Relaxed surfaces of TbGaI (P-3m1)

Miller indices refer to the conventional cell with roughly a = 4.2 Å, c = 11.4 Å. A slab's termination, or an adsorbate's site, needn't be the most stable one. Unless it was free, the lattice is the bulk crystal's, which may come from another functional.

A (0001) slab (2 Ga, 2 I and 2 Tb atoms), relaxed in r2SCAN+rVV10:
6
Lattice="4.1596 0 0 -2.0798 3.6023 0 0 0 23.4062" pbc="T T F"
I 0 2.402 7.69
Tb 0 0 9.691
Ga 2.08 1.201 11.377
Ga 0 2.402 12.029
Tb 0 0 13.715
I 2.08 1.201 15.716
